Relaxed structures: Cu5Sn4 with Zn on 2 of 15 Cu sites

The cell and atoms relaxed within their starting symmetry. The learned potential PET-MAD chose the sites of any additives.

The crystal (Cu13Sn12Zn2), relaxed in r2SCAN:
27
Lattice="7.3918 0.004 0.0117 -3.6925 6.4087 -0.0017 0.0163 -0.0917 10.1932" pbc="T T T"
Sn 5.035 0.078 0.038
Sn 1.059 2.223 0.247
Cu 3.57 2.093 1.321
Cu -0.318 4.297 1.258
Cu 3.741 6.279 1.283
Sn 6.151 1.93 2.499
Sn 2.095 4.359 2.484
Cu 4.729 4.161 2.621
Sn 2.407 0.029 2.692
Cu -0.243 4.228 3.837
Cu 3.612 6.285 3.843
Zn 3.585 2.186 3.871
Sn 1 2.13 4.931
Sn 1.159 6.308 5.133
Sn 4.814 4.267 5.354
Cu 3.437 2.134 6.345
Cu 7.303 0.081 6.365
Cu -0.078 4.16 6.385
Sn -1.275 6.305 7.408
Sn 5.797 1.987 7.621
Sn 2.46 4.407 7.61
Cu 1.043 2.171 7.689
Cu 0.045 0.011 8.912
Cu 3.411 1.974 8.922
Zn -0.132 4.195 8.921
Sn 4.639 4.022 10.049
Cu -1.272 6.248 10.137
